Relaxed crystal structures

SrZn2Ge2 (I4/mmm), relaxed in r2SCAN:
{"group": "I4/mmm", "cell": {"a": 4.393, "c": 10.498}, "sites": [["Sr", "2a", 0, 0, 0], ["Zn", "4d", 0, 0.5, 0.25], ["Ge", "4e", 0, 0, 0.3795]]}

SrZnSb2 (I4/mmm), relaxed in r2SCAN:
{"group": "I4/mmm", "cell": {"a": 4.394, "c": 23.195}, "sites": [["Sr", "4e", 0, 0, 0.1144], ["Zn", "4d", 0, 0.5, 0.25], ["Sb", "4c", 0, 0.5, 0], ["Sb", "4e", 0, 0, 0.3215]]}

SrZn2Ga2 (I4/mmm), relaxed in r2SCAN:
{"group": "I4/mmm", "cell": {"a": 4.335, "c": 10.707}, "sites": [["Sr", "2a", 0, 0, 0], ["Zn", "4d", 0, 0.5, 0.25], ["Ga", "4e", 0, 0, 0.3807]]}

BaZn2Ga2 (I4/mmm), relaxed in r2SCAN:
{"group": "I4/mmm", "cell": {"a": 4.473, "c": 11.004}, "sites": [["Ba", "2a", 0, 0, 0], ["Ga", "4d", 0, 0.5, 0.25], ["Zn", "4e", 0, 0, 0.3778]]}

Sr3Zn6Ga2Ge4 (I4/mmm), relaxed in r2SCAN:
{"group": "I4/mmm", "cell": {"a": 4.327, "c": 32.286}, "sites": [["Sr", "2a", 0, 0, 0], ["Sr", "4e", 0, 0, 0.3339], ["Zn", "4d", 0, 0.5, 0.25], ["Zn", "8g", 0, 0.5, 0.0828], ["Ge", "4e", 0, 0, 0.1278], ["Ge", "4e", 0, 0, 0.2065], ["Ga", "4e", 0, 0, 0.4605]]}

Sr3Ag2Zn4Ge6 (I4/mmm), relaxed in r2SCAN:
{"group": "I4/mmm", "cell": {"a": 4.383, "c": 32.299}, "sites": [["Sr", "2a", 0, 0, 0], ["Sr", "4e", 0, 0, 0.3344], ["Ag", "4d", 0, 0.5, 0.25], ["Zn", "8g", 0, 0.5, 0.082], ["Ge", "4e", 0, 0, 0.1257], ["Ge", "4e", 0, 0, 0.2033], ["Ge", "4e", 0, 0, 0.4608]]}

Sr3Cd2Zn4Ga6 (I4/mmm), relaxed in r2SCAN:
{"group": "I4/mmm", "cell": {"a": 4.409, "c": 32.743}, "sites": [["Sr", "2a", 0, 0, 0], ["Sr", "4e", 0, 0, 0.3391], ["Cd", "4d", 0, 0.5, 0.25], ["Zn", "8g", 0, 0.5, 0.0808], ["Ga", "4e", 0, 0, 0.1223], ["Ga", "4e", 0, 0, 0.1993], ["Ga", "4e", 0, 0, 0.4614]]}

Sr3Cd2Zn4Ga4Ge2 (I4/mmm), relaxed in r2SCAN:
{"group": "I4/mmm", "cell": {"a": 4.371, "c": 33.2}, "sites": [["Sr", "2a", 0, 0, 0], ["Sr", "4e", 0, 0, 0.3384], ["Cd", "4d", 0, 0.5, 0.25], ["Zn", "8g", 0, 0.5, 0.0816], ["Ga", "4e", 0, 0, 0.1233], ["Ga", "4e", 0, 0, 0.199], ["Ge", "4e", 0, 0, 0.4616]]}

Sr3Mg2Zn4Ga6 (I4/mmm), relaxed in r2SCAN:
{"group": "I4/mmm", "cell": {"a": 4.407, "c": 33.041}, "sites": [["Sr", "2a", 0, 0, 0], ["Sr", "4e", 0, 0, 0.3411], ["Mg", "4d", 0, 0.5, 0.25], ["Zn", "8g", 0, 0.5, 0.0801], ["Ga", "4e", 0, 0, 0.1222], ["Ga", "4e", 0, 0, 0.1988], ["Ga", "4e", 0, 0, 0.4615]]}

Sr3Ag2Zn4Ga6 (I4/mmm), relaxed in r2SCAN:
{"group": "I4/mmm", "cell": {"a": 4.389, "c": 32.189}, "sites": [["Sr", "2a", 0, 0, 0], ["Sr", "4e", 0, 0, 0.3364], ["Ag", "4d", 0, 0.5, 0.25], ["Zn", "8g", 0, 0.5, 0.0823], ["Ga", "4e", 0, 0, 0.1251], ["Ga", "4e", 0, 0, 0.2046], ["Ga", "4e", 0, 0, 0.4603]]}

Sr3Ag2Zn4Ga6 (I4/mmm), relaxed in PBE:
{"group": "I4/mmm", "cell": {"a": 4.441, "c": 32.562}, "sites": [["Sr", "2a", 0, 0, 0], ["Sr", "4e", 0, 0, 0.3362], ["Ag", "4d", 0, 0.5, 0.25], ["Zn", "8g", 0, 0.5, 0.0824], ["Ga", "4e", 0, 0, 0.1253], ["Ga", "4e", 0, 0, 0.2047], ["Ga", "4e", 0, 0, 0.4604]]}

Sr3Ag2Zn4Ga6 (I4/mmm), relaxed in PBEsol:
{"group": "I4/mmm", "cell": {"a": 4.345, "c": 31.984}, "sites": [["Sr", "2a", 0, 0, 0], ["Sr", "4e", 0, 0, 0.3364], ["Ag", "4d", 0, 0.5, 0.25], ["Zn", "8g", 0, 0.5, 0.0823], ["Ga", "4e", 0, 0, 0.1252], ["Ga", "4e", 0, 0, 0.2047], ["Ga", "4e", 0, 0, 0.4604]]}
